Relaxed structures from a DFT study of Bi on In's site in free-standing monolayer InSe

They can include metastable forms and reference structures, such as a clean host or a free molecule. Learned potentials proposed many of the starting structures, and made any amorphous part.

A slab (BiIn71Se72, charge +1, net moment 1 μB), relaxed in HSE06:
144
Lattice="24.2335 0 0 -12.1167 20.9868 0 0 0 21" pbc="T T F"
Se 4.049 2.338 7.838
Se 8.083 2.334 7.843
Se 12.116 2.333 7.844
Se 16.15 2.334 7.844
Se 20.184 2.34 7.835
Se 0.001 2.409 7.807
Se -2.024 5.846 7.843
Se 2.025 5.844 7.844
Se 6.062 5.833 7.843
Se 10.099 5.831 7.842
Se 14.135 5.831 7.843
Se 18.171 5.834 7.843
Se -4.039 9.333 7.841
Se 0.001 9.333 7.843
Se 4.04 9.333 7.842
Se 8.078 9.327 7.844
Se 12.117 9.326 7.843
Se 16.156 9.328 7.844
Se -6.053 12.822 7.841
Se -2.018 12.826 7.844
Se 2.019 12.826 7.844
Se 6.055 12.822 7.843
Se 10.096 12.819 7.844
Se 14.138 12.82 7.843
Se -8.066 16.311 7.842
Se -4.034 16.321 7.843
Se 0.001 16.323 7.844
Se 4.035 16.321 7.845
Se 8.066 16.31 7.844
Se 12.118 16.309 7.835
Se -10.03 19.783 7.807
Se -6.043 19.819 7.844
Se -2.014 19.82 7.842
Se 2.015 19.82 7.843
Se 6.041 19.818 7.844
Se 10.025 19.779 7.805
In 12.113 20.985 8.802
In 4.078 0.015 9.086
In 8.097 0.005 9.098
In 12.116 0.003 9.1
In 16.136 0.006 9.1
In 20.154 0.017 9.08
In 2.051 3.525 9.086
In 6.079 3.51 9.098
In 10.103 3.504 9.099
In 14.129 3.504 9.1
In 18.154 3.511 9.098
In 22.183 3.526 9.082
In 0.001 7.011 9.097
In 4.053 7.01 9.098
In 8.086 6.998 9.099
In 12.117 6.996 9.099
In 16.148 6.999 9.099
In 20.181 7.012 9.098
In -6.06 10.493 9.099
In -2.021 10.498 9.099
In 2.022 10.498 9.099
In 6.061 10.492 9.1
In 10.099 10.484 9.1
In 14.135 10.485 9.099
In -4.036 13.988 9.099
In 0.001 13.992 9.1
In 4.037 13.988 9.101
In 8.072 13.971 9.1
In 12.117 13.966 9.098
In 16.163 13.972 9.097
In 10.091 17.445 9.08
In 14.145 17.447 9.081
In -6.045 17.482 9.097
In -2.014 17.489 9.099
In 2.015 17.489 9.101
In 6.046 17.482 9.099
In 4.113 0.02 11.883
In 8.106 0.005 11.898
In 12.119 0.003 11.901
In 16.132 0.006 11.901
In 20.121 0.028 11.876
In 6.082 3.512 11.9
In 10.105 3.504 11.9
In 14.129 3.504 11.9
In 18.151 3.514 11.9
In 2.073 3.552 11.883
In 22.155 3.555 11.878
In 0 7.015 11.895
In 4.058 7.018 11.898
In 8.087 6.999 11.9
In 12.118 6.996 11.9
In 16.148 7 11.9
In 20.177 7.018 11.898
In -6.06 10.493 11.899
In -2.021 10.499 11.899
In 2.022 10.5 11.9
In 6.062 10.494 11.901
In 10.099 10.485 11.9
In 14.136 10.485 11.9
In -4.035 13.988 11.899
In 0.001 13.992 11.899
In 4.037 13.989 11.901
In 8.072 13.968 11.901
In 12.118 13.963 11.9
In 16.166 13.965 11.898
In 10.084 17.411 11.876
In 14.156 17.409 11.878
In -6.043 17.479 11.895
In -2.013 17.488 11.9
In 2.017 17.489 11.901
In 6.046 17.482 11.897
Bi 0.007 0.005 11.999
Se 4.043 2.335 13.152
Se 8.084 2.333 13.157
Se 12.117 2.333 13.156
Se 16.151 2.335 13.158
Se 20.189 2.337 13.152
Se -0.005 2.466 13.195
Se 6.062 5.834 13.157
Se 10.1 5.831 13.157
Se 14.135 5.832 13.157
Se 18.172 5.836 13.157
Se -2.027 5.851 13.154
Se 2.026 5.851 13.154
Se -4.039 9.336 13.159
Se 0 9.333 13.155
Se 4.041 9.336 13.16
Se 8.078 9.328 13.157
Se 12.118 9.326 13.157
Se 16.157 9.329 13.156
Se -6.052 12.821 13.159
Se -2.017 12.827 13.155
Se 2.02 12.827 13.156
Se 6.055 12.823 13.16
Se 10.097 12.82 13.158
Se 14.14 12.82 13.156
Se -8.064 16.307 13.154
Se -4.034 16.321 13.155
Se 0.002 16.323 13.156
Se 4.038 16.323 13.157
Se 8.07 16.313 13.154
Se 12.119 16.316 13.152
Se -9.985 19.75 13.194
Se -6.037 19.816 13.153
Se -2.012 19.818 13.16
Se 2.016 19.819 13.16
Se 6.045 19.82 13.155
Se 9.996 19.763 13.184

A slab (BiIn71Se72), relaxed in HSE06:
144
Lattice="24.2335 0 0 -12.1167 20.9868 0 0 0 21" pbc="T T F"
Se 4.027 2.33 7.816
Se 8.068 2.336 7.774
Se 12.115 2.336 7.759
Se 16.161 2.335 7.775
Se 20.203 2.327 7.818
Se -2.016 5.824 7.798
Se 2.012 5.826 7.796
Se 6.054 5.825 7.776
Se 10.094 5.831 7.758
Se 14.134 5.831 7.757
Se 18.175 5.824 7.775
Se -4.039 9.33 7.759
Se -0.003 9.32 7.784
Se 4.034 9.331 7.759
Se 8.077 9.328 7.76
Se 12.114 9.329 7.758
Se 16.151 9.328 7.759
Se -6.059 12.828 7.758
Se -2.023 12.827 7.767
Se 2.017 12.827 7.768
Se 6.053 12.828 7.759
Se 10.099 12.832 7.775
Se 14.128 12.831 7.774
Se -8.084 16.332 7.794
Se -4.049 16.329 7.781
Se -0.003 16.325 7.767
Se 4.044 16.329 7.783
Se 8.077 16.331 7.795
Se 12.113 16.334 7.815
Se -6.069 19.822 7.794
Se -2.023 19.82 7.758
Se 2.018 19.82 7.758
Se 6.065 19.821 7.797
Se -0.002 2.269 7.962
Se -10.154 19.854 7.954
Se 10.151 19.854 7.961
In 8.084 0.003 9.023
In 12.114 0.002 9.009
In 16.144 0.002 9.024
In 6.058 3.501 9.046
In 10.096 3.502 9.015
In 14.133 3.501 9.015
In 18.172 3.5 9.046
In -4.046 7.005 9.025
In 4.041 7.006 9.025
In 8.078 6.997 9.016
In 12.114 6.997 9.011
In 16.151 6.996 9.015
In -6.061 10.495 9.009
In -2.025 10.496 9.023
In 2.02 10.496 9.024
In 6.056 10.495 9.01
In 10.096 10.493 9.016
In 14.132 10.492 9.015
In -4.043 13.99 9.022
In -0.003 13.993 9.02
In 4.037 13.99 9.023
In 8.07 13.985 9.024
In 12.114 13.99 9.045
In 16.157 13.984 9.023
In -2.02 17.493 9.022
In 2.015 17.493 9.022
In 4.056 0.008 9.081
In 20.172 0.007 9.087
In 2.033 3.517 9.085
In 22.197 3.515 9.088
In -0.002 6.996 9.055
In -6.062 17.491 9.051
In 6.057 17.491 9.054
In 10.088 17.468 9.085
In 14.138 17.47 9.081
In 0.001 -0.001 9.379
In 8.12 0.003 11.821
In 12.113 0.004 11.807
In 16.107 0.002 11.822
In 6.066 3.506 11.847
In 10.1 3.506 11.814
In 14.13 3.505 11.814
In 18.165 3.504 11.847
In -4.065 7.037 11.823
In 4.061 7.039 11.823
In 8.083 6.999 11.815
In 12.114 6.997 11.81
In 16.146 6.998 11.814
In -2.027 10.503 11.822
In 2.021 10.503 11.823
In 6.058 10.494 11.808
In 10.097 10.487 11.815
In 14.131 10.487 11.814
In 18.17 10.494 11.808
In -4.038 13.986 11.821
In -0.003 13.993 11.819
In 4.031 13.985 11.822
In 8.051 13.95 11.822
In 12.113 13.981 11.846
In 16.174 13.953 11.821
In -2.014 17.491 11.821
In 2.007 17.491 11.822
In 4.14 0.007 11.869
In 20.088 0.001 11.875
In -2.074 3.59 11.876
In 2.072 3.594 11.873
In -0.003 7.017 11.857
In 10.04 17.395 11.872
In 14.181 17.398 11.869
In -6.046 17.482 11.852
In 6.039 17.481 11.856
Bi 0 0 12.466
Se 4.053 2.344 13.126
Se 8.094 2.336 13.079
Se 12.115 2.334 13.066
Se 16.136 2.335 13.079
Se 20.177 2.342 13.127
Se 6.066 5.847 13.08
Se 10.1 5.834 13.07
Se 14.129 5.834 13.07
Se 18.163 5.845 13.08
Se -2.061 5.92 13.117
Se 2.057 5.923 13.116
Se 8.076 9.329 13.067
Se 12.114 9.323 13.07
Se 16.152 9.328 13.066
Se -4.053 9.356 13.082
Se -0.003 9.358 13.084
Se 4.047 9.357 13.084
Se -6.045 12.806 13.081
Se -2.019 12.831 13.077
Se 2.011 12.83 13.078
Se 6.037 12.804 13.083
Se 10.086 12.81 13.08
Se 14.141 12.81 13.079
Se -8.027 16.249 13.112
Se 8.016 16.244 13.116
Se -4.02 16.312 13.082
Se -0.004 16.32 13.077
Se 4.011 16.311 13.084
Se 12.113 16.305 13.125
Se -5.969 19.813 13.112
Se -1.995 19.819 13.081
Se 1.988 19.819 13.082
Se 5.959 19.811 13.116
Se 0.002 2.717 13.243
Se -9.771 19.632 13.241
Se 9.764 19.627 13.242

A slab (BiIn71Se72), relaxed in HSE06:
144
Lattice="24.2335 0 0 -12.1167 20.9868 0 0 0 21" pbc="T T F"
Se 4.03 2.327 7.816
Se 8.071 2.334 7.774
Se 12.117 2.334 7.758
Se 16.163 2.334 7.775
Se 20.204 2.327 7.816
Se -2.015 5.823 7.796
Se 2.015 5.823 7.796
Se 6.057 5.823 7.774
Se 10.097 5.83 7.757
Se 14.137 5.83 7.757
Se 18.177 5.823 7.774
Se -4.037 9.329 7.757
Se 0 9.319 7.781
Se 4.037 9.329 7.757
Se 8.08 9.327 7.758
Se 12.117 9.328 7.757
Se 16.154 9.326 7.758
Se -6.057 12.827 7.757
Se -2.02 12.826 7.765
Se 2.02 12.826 7.765
Se 6.057 12.827 7.757
Se 10.103 12.83 7.774
Se 14.131 12.83 7.774
Se -8.081 16.331 7.795
Se -4.046 16.328 7.78
Se 0 16.324 7.765
Se 4.046 16.328 7.781
Se 8.081 16.331 7.795
Se 12.117 16.333 7.815
Se -6.067 19.821 7.796
Se -2.02 19.819 7.758
Se 2.02 19.819 7.758
Se 6.067 19.821 7.796
Se 0 2.269 7.959
Se -10.152 19.853 7.958
Se 10.152 19.853 7.958
In 8.087 0.001 9.024
In 12.117 0.001 9.008
In 16.147 0.001 9.024
In 6.06 3.499 9.045
In 10.098 3.5 9.015
In 14.135 3.5 9.015
In 18.174 3.499 9.045
In -4.044 7.004 9.024
In 4.044 7.004 9.023
In 8.08 6.996 9.015
In 12.117 6.996 9.01
In 16.153 6.996 9.015
In -6.059 10.493 9.008
In -2.022 10.494 9.021
In 2.022 10.494 9.021
In 6.059 10.493 9.008
In 10.099 10.491 9.014
In 14.135 10.491 9.015
In -8.074 13.983 9.023
In -4.04 13.989 9.021
In 0 13.992 9.018
In 4.04 13.989 9.021
In 8.074 13.983 9.023
In 12.117 13.989 9.044
In -2.018 17.492 9.021
In 2.018 17.492 9.021
In 4.059 0.006 9.084
In 20.174 0.006 9.084
In 2.035 3.514 9.085
In 22.199 3.513 9.085
In 0 6.996 9.053
In -6.059 17.49 9.052
In 6.059 17.489 9.052
In 10.092 17.468 9.083
In 14.141 17.468 9.083
In 0 0 9.377
In 8.123 0.001 11.822
In 12.117 0.003 11.807
In 16.11 0.001 11.822
In 6.067 3.504 11.846
In 10.102 3.504 11.814
In 14.131 3.504 11.814
In 18.166 3.503 11.847
In -4.063 7.037 11.822
In 4.063 7.037 11.821
In 8.086 6.997 11.813
In 12.117 6.996 11.809
In 16.148 6.997 11.814
In -2.024 10.502 11.82
In 2.024 10.502 11.82
In 6.061 10.493 11.806
In 10.1 10.486 11.813
In 14.133 10.486 11.813
In 18.173 10.493 11.806
In -8.055 13.951 11.821
In -4.034 13.984 11.82
In 0 13.992 11.817
In 4.034 13.984 11.82
In 8.055 13.951 11.821
In 12.117 13.98 11.846
In -2.011 17.489 11.82
In 2.011 17.489 11.82
In 4.144 0.002 11.872
In 20.09 0.002 11.872
In -2.073 3.59 11.873
In 2.073 3.59 11.873
In 0 7.015 11.855
In 10.046 17.396 11.871
In 14.187 17.396 11.871
In -6.042 17.48 11.854
In 6.042 17.48 11.854
Bi 0 0.002 12.465
Se 4.055 2.341 13.126
Se 8.096 2.334 13.079
Se 12.117 2.333 13.065
Se 16.138 2.334 13.079
Se 20.179 2.341 13.126
Se 6.069 5.845 13.079
Se 10.102 5.833 13.069
Se 14.131 5.833 13.069
Se 18.165 5.845 13.079
Se -2.059 5.92 13.115
Se 2.059 5.92 13.115
Se 8.078 9.327 13.065
Se 12.117 9.322 13.069
Se 16.155 9.327 13.065
Se -4.05 9.355 13.081
Se 0 9.356 13.082
Se 4.05 9.355 13.081
Se -6.041 12.804 13.081
Se -2.015 12.829 13.075
Se 2.015 12.829 13.075
Se 6.041 12.803 13.081
Se 10.089 12.809 13.078
Se 14.144 12.809 13.078
Se -8.021 16.246 13.114
Se 8.021 16.245 13.114
Se -4.015 16.31 13.082
Se 0 16.318 13.075
Se 4.015 16.31 13.082
Se 12.117 16.304 13.125
Se -5.964 19.811 13.114
Se -1.992 19.817 13.081
Se 1.991 19.817 13.081
Se 5.963 19.81 13.115
Se 0 2.718 13.243
Se -9.769 19.63 13.24
Se 9.768 19.629 13.241

A slab (BiIn71Se72), relaxed in HSE06:
144
Lattice="24.2335 0 0 -12.1167 20.9868 0 0 0 21" pbc="T T F"
Se 4.03 2.327 7.817
Se 8.072 2.335 7.775
Se 12.118 2.335 7.76
Se 16.164 2.335 7.776
Se 20.205 2.328 7.815
Se -2.014 5.826 7.794
Se 2.016 5.824 7.796
Se 6.058 5.823 7.775
Se 10.098 5.83 7.758
Se 14.138 5.83 7.759
Se 18.178 5.823 7.776
Se -4.035 9.33 7.758
Se 0.002 9.32 7.782
Se 4.039 9.329 7.758
Se 8.081 9.327 7.759
Se 12.118 9.328 7.759
Se 16.155 9.327 7.759
Se -6.054 12.827 7.757
Se -2.017 12.826 7.766
Se 2.022 12.826 7.766
Se 6.059 12.828 7.759
Se 10.104 12.83 7.775
Se 14.132 12.83 7.775
Se -8.078 16.329 7.793
Se -4.044 16.328 7.781
Se 0.002 16.325 7.766
Se 4.049 16.329 7.781
Se 8.084 16.331 7.795
Se 12.118 16.333 7.814
Se -6.065 19.821 7.796
Se -2.018 19.82 7.759
Se 2.022 19.82 7.759
Se 6.069 19.822 7.796
Se 0.001 2.27 7.959
Se -10.15 19.852 7.958
Se 10.154 19.854 7.955
In 8.088 0.001 9.024
In 12.119 0.002 9.01
In 16.149 0.002 9.025
In 6.061 3.499 9.045
In 10.1 3.501 9.016
In 14.136 3.501 9.017
In 18.175 3.5 9.046
In -4.043 7.005 9.024
In 4.045 7.004 9.024
In 8.082 6.996 9.016
In 12.118 6.996 9.012
In 16.155 6.996 9.017
In -6.057 10.494 9.009
In -2.021 10.495 9.022
In 2.024 10.495 9.022
In 6.061 10.494 9.009
In 10.1 10.492 9.016
In 14.136 10.491 9.016
In -8.071 13.983 9.023
In -4.038 13.989 9.022
In 0.002 13.992 9.019
In 4.042 13.99 9.022
In 8.076 13.984 9.024
In 12.118 13.99 9.045
In -2.016 17.492 9.022
In 2.02 17.493 9.022
In 4.061 0.005 9.084
In 20.177 0.007 9.083
In 2.035 3.515 9.085
In 22.199 3.517 9.084
In 0.001 6.996 9.053
In -6.057 17.489 9.052
In 6.061 17.49 9.052
In 10.095 17.47 9.082
In 14.145 17.466 9.082
In 0.002 0 9.374
In 8.124 0.001 11.822
In 12.119 0.003 11.808
In 16.113 0.002 11.823
In 6.066 3.502 11.846
In 10.103 3.504 11.815
In 14.133 3.505 11.816
In 18.168 3.504 11.847
In -4.062 7.039 11.821
In 4.063 7.036 11.822
In 8.086 6.997 11.815
In 12.118 6.996 11.811
In 16.149 6.998 11.815
In -6.059 10.493 11.807
In -2.022 10.503 11.821
In 2.026 10.502 11.821
In 6.063 10.494 11.808
In 10.102 10.486 11.815
In 14.135 10.486 11.815
In -8.053 13.949 11.82
In -4.032 13.985 11.821
In 0.003 13.993 11.818
In 4.037 13.985 11.821
In 8.059 13.952 11.822
In 12.119 13.98 11.846
In -2.009 17.49 11.821
In 2.013 17.491 11.821
In 4.142 0.001 11.871
In 20.095 0.004 11.871
In -2.073 3.594 11.872
In 2.071 3.589 11.873
In 0.001 7.016 11.855
In -10.043 17.393 11.87
In 10.051 17.4 11.87
In -6.041 17.48 11.854
In 6.046 17.481 11.854
Bi 0.009 0.006 12.462
Se 4.053 2.34 13.126
Se 8.095 2.334 13.078
Se 12.118 2.333 13.067
Se 16.14 2.335 13.081
Se 20.181 2.343 13.126
Se 6.069 5.844 13.078
Se 10.103 5.833 13.071
Se 14.132 5.833 13.071
Se 18.167 5.846 13.08
Se -2.058 5.922 13.115
Se 2.059 5.919 13.114
Se 8.08 9.328 13.066
Se 12.118 9.322 13.071
Se 16.157 9.328 13.066
Se -4.048 9.357 13.082
Se 0.002 9.357 13.082
Se 4.051 9.355 13.081
Se -6.038 12.804 13.081
Se -2.012 12.83 13.076
Se 2.018 12.829 13.076
Se 6.043 12.805 13.082
Se 10.092 12.81 13.08
Se 14.146 12.809 13.079
Se -8.018 16.244 13.113
Se 8.026 16.249 13.113
Se -4.014 16.311 13.082
Se 0.002 16.319 13.076
Se 4.019 16.311 13.082
Se 12.119 16.304 13.125
Se -5.964 19.811 13.114
Se -1.99 19.818 13.081
Se 1.994 19.818 13.082
Se 5.969 19.813 13.114
Se -0.004 2.721 13.243
Se -9.765 19.623 13.241
Se 9.777 19.634 13.239

A slab (BiIn71Se72, charge -1, net moment 1 μB), relaxed in HSE06:
144
Lattice="24.2335 0 0 -12.1167 20.9868 0 0 0 21" pbc="T T F"
Se 4.028 2.327 7.813
Se 8.07 2.334 7.77
Se 12.117 2.334 7.755
Se 16.164 2.334 7.77
Se 20.206 2.328 7.814
Se -2.015 5.823 7.792
Se 2.015 5.823 7.791
Se 6.056 5.823 7.769
Se 10.097 5.829 7.752
Se 14.137 5.829 7.752
Se 18.178 5.822 7.77
Se -4.037 9.328 7.753
Se 0 9.319 7.777
Se 4.037 9.328 7.752
Se 8.079 9.326 7.753
Se 12.117 9.327 7.751
Se 16.154 9.326 7.753
Se -6.057 12.828 7.752
Se -2.02 12.826 7.761
Se 2.02 12.826 7.761
Se 6.057 12.828 7.752
Se 10.102 12.83 7.768
Se 14.131 12.83 7.768
Se -8.082 16.331 7.789
Se -4.047 16.328 7.776
Se 0 16.324 7.761
Se 4.047 16.329 7.776
Se 8.081 16.33 7.789
Se 12.117 16.333 7.809
Se -6.067 19.822 7.79
Se -2.021 19.82 7.754
Se 2.021 19.82 7.754
Se 6.067 19.822 7.791
Se 0 2.268 7.944
Se -10.154 19.853 7.942
Se 10.154 19.854 7.942
In 8.086 0.001 9.019
In 12.117 0.001 9.004
In 16.147 0.002 9.019
In 6.06 3.499 9.041
In 10.098 3.5 9.011
In 14.135 3.5 9.011
In 18.174 3.499 9.042
In -4.044 7.004 9.018
In 0 6.996 9.049
In 4.045 7.004 9.018
In 8.08 6.995 9.01
In 12.117 6.996 9.005
In 16.153 6.995 9.01
In -6.059 10.494 9.002
In -2.022 10.494 9.017
In 2.023 10.494 9.016
In 6.059 10.494 9.002
In 10.099 10.491 9.009
In 14.135 10.491 9.009
In -8.074 13.983 9.017
In -4.04 13.989 9.016
In 0 13.992 9.014
In 4.041 13.989 9.016
In 8.074 13.983 9.017
In 12.117 13.988 9.039
In -6.06 17.49 9.046
In -2.018 17.492 9.017
In 2.018 17.492 9.017
In 6.059 17.49 9.048
In 4.056 0.004 9.077
In 20.177 0.005 9.078
In 2.032 3.512 9.078
In 22.202 3.513 9.081
In 10.092 17.471 9.074
In 14.141 17.471 9.075
In 0 -0.001 9.356
In 8.122 0.003 11.819
In 12.117 0.004 11.805
In 16.112 0.002 11.82
In 6.066 3.503 11.845
In 10.102 3.503 11.813
In 14.132 3.503 11.813
In 18.168 3.503 11.846
In -4.064 7.036 11.818
In 4.064 7.036 11.818
In 8.085 6.997 11.812
In 12.117 6.996 11.807
In 16.149 6.997 11.812
In -2.023 10.502 11.819
In 2.023 10.502 11.819
In 6.062 10.493 11.803
In 10.099 10.487 11.811
In 14.134 10.487 11.811
In 18.172 10.493 11.804
In -4.035 13.985 11.819
In 0 13.992 11.815
In 4.035 13.985 11.819
In 8.057 13.951 11.817
In 12.117 13.982 11.843
In 16.176 13.951 11.817
In -2.012 17.489 11.819
In 2.012 17.489 11.819
In 4.139 0.004 11.868
In 20.096 0.005 11.869
In -2.07 3.586 11.872
In 2.071 3.587 11.87
In 0 7.016 11.853
In 10.051 17.399 11.865
In 14.182 17.398 11.866
In -6.043 17.48 11.851
In 6.043 17.48 11.852
Bi -0.001 0.005 12.446
Se 4.053 2.341 13.125
Se 8.094 2.333 13.078
Se 12.117 2.333 13.065
Se 16.139 2.333 13.079
Se 20.181 2.341 13.126
Se 6.068 5.844 13.078
Se 10.102 5.833 13.067
Se 14.132 5.833 13.067
Se 18.166 5.844 13.078
Se -2.06 5.918 13.111
Se 2.06 5.917 13.11
Se 8.078 9.328 13.064
Se 12.117 9.322 13.066
Se 16.155 9.328 13.064
Se -4.05 9.354 13.079
Se 0 9.356 13.082
Se 4.051 9.354 13.078
Se -6.043 12.804 13.078
Se -2.015 12.829 13.074
Se 2.015 12.829 13.074
Se 6.043 12.804 13.078
Se 10.09 12.81 13.076
Se 14.144 12.81 13.077
Se -8.026 16.248 13.108
Se 8.026 16.247 13.108
Se -4.017 16.311 13.081
Se 0 16.319 13.074
Se 4.016 16.311 13.081
Se 12.116 16.304 13.124
Se -5.968 19.813 13.11
Se -1.993 19.818 13.079
Se 1.993 19.818 13.079
Se 5.969 19.813 13.11
Se 0.001 2.716 13.249
Se -9.778 19.633 13.238
Se 9.776 19.632 13.24

A slab (BiIn71Se72, charge -1, net moment 1 μB), relaxed in HSE06:
144
Lattice="24.2335 0 0 -12.1167 20.9868 0 0 0 21" pbc="T T F"
Se 8.08 2.328 7.714
Se 12.132 2.327 7.715
Se 16.187 2.327 7.75
Se 2.019 5.83 7.742
Se 6.065 5.817 7.699
Se 10.111 5.82 7.697
Se 14.153 5.817 7.714
Se 18.192 5.801 7.748
Se -4.036 9.32 7.718
Se -0.003 9.318 7.728
Se 4.036 9.333 7.682
Se 8.085 9.321 7.687
Se 12.129 9.317 7.696
Se 16.165 9.313 7.714
Se -6.06 12.827 7.713
Se -2.025 12.825 7.718
Se 2.015 12.827 7.71
Se 6.051 12.823 7.683
Se 10.109 12.823 7.701
Se 14.139 12.822 7.713
Se -4.052 16.329 7.729
Se -0.004 16.326 7.718
Se 4.044 16.329 7.729
Se 8.075 16.32 7.742
Se -2.023 19.819 7.715
Se 2.026 19.819 7.72
Se 0.01 2.324 7.785
Se 4.031 2.313 7.776
Se 20.236 2.306 7.837
Se -2.013 5.806 7.778
Se -8.096 16.336 7.763
Se 12.127 16.337 7.776
Se -10.107 19.824 7.766
Se -6.079 19.827 7.762
Se 6.081 19.824 7.778
Se 10.104 19.81 7.785
In 8.085 6.988 8.943
In 6.06 10.491 8.932
In 10.106 10.488 8.943
In 8.075 -0.001 8.98
In 2.014 3.499 9.019
In 6.061 3.492 8.98
In 10.103 3.49 8.959
In 14.153 3.488 8.977
In 18.202 3.48 9.037
In -4.032 6.994 8.996
In 0.003 6.992 9.01
In 4.054 7.005 8.95
In 12.128 6.987 8.953
In 16.17 6.982 8.976
In -6.054 10.494 8.965
In -2.022 10.491 8.974
In 2.023 10.49 8.959
In 14.143 10.489 8.958
In -4.046 13.994 8.973
In -0.004 13.992 8.966
In 4.042 13.987 8.96
In 8.075 13.973 8.951
In 12.121 13.99 8.98
In 16.153 13.992 8.979
In -6.069 17.493 9.008
In -2.027 17.491 8.973
In 2.018 17.489 8.975
In 6.063 17.486 9.01
In 10.092 17.487 9.021
In 0.001 20.979 8.967
In 4.044 20.978 8.998
In -1.97 3.478 9.086
In -10.1 17.524 9.058
In -8.11 20.968 9.057
In 8.118 20.952 9.087
In -12.114 20.979 9.156
In 8.091 6.99 11.741
In 4.079 7.05 11.744
In 6.063 10.489 11.73
In 10.107 10.482 11.741
In 8.051 13.927 11.745
In 8.082 -0.002 11.776
In 6.068 3.496 11.777
In 10.104 3.494 11.757
In 14.148 3.492 11.775
In 18.201 3.482 11.837
In 2.074 3.591 11.816
In -4.045 7.028 11.792
In 0.004 7.011 11.811
In 12.127 6.988 11.751
In 16.166 6.986 11.774
In -6.059 10.503 11.763
In -2.024 10.502 11.773
In 2.025 10.498 11.759
In 14.142 10.486 11.756
In -8.076 13.986 11.775
In -4.046 13.995 11.772
In -0.007 13.993 11.764
In 4.036 13.98 11.759
In 12.124 13.98 11.777
In 10.043 17.388 11.817
In -6.07 17.493 11.809
In -2.028 17.49 11.773
In 2.007 17.485 11.774
In 6.046 17.474 11.812
In -0.01 20.98 11.764
In 4.008 20.974 11.793
In -1.97 3.516 11.884
In -10.094 17.549 11.863
In 8.084 20.936 11.884
In -8.127 20.95 11.862
Bi 23.835 0.235 12.128
Se 8.098 2.337 13.024
Se 12.119 2.329 13.016
Se 4.068 2.352 13.047
Se 6.078 5.847 13.005
Se 10.108 5.83 13.004
Se 14.137 5.828 13.021
Se 18.176 5.841 13.05
Se 2.092 5.948 13.037
Se 8.083 9.323 12.987
Se 12.121 9.316 13.004
Se 16.158 9.324 13.014
Se -4.05 9.363 13.037
Se 0.005 9.364 13.029
Se 4.06 9.363 13.014
Se -6.056 12.819 13.028
Se -2.022 12.834 13.022
Se 2.012 12.827 13.013
Se 6.037 12.787 13.014
Se 10.092 12.796 13.005
Se 14.141 12.801 13.024
Se 8.011 16.199 13.042
Se -8.063 16.282 13.047
Se -4.032 16.316 13.035
Se -0.011 16.317 13.023
Se 4.008 16.297 13.029
Se -6.017 19.825 13.048
Se -2.015 19.818 13.028
Se 1.983 19.81 13.037
Se 16.145 2.324 13.051
Se 20.211 2.322 13.102
Se -2.047 5.921 13.07
Se 12.114 16.283 13.05
Se 5.966 19.795 13.072
Se -9.946 19.733 13.245
Se 0.109 2.805 13.318
Se 9.755 19.496 13.303
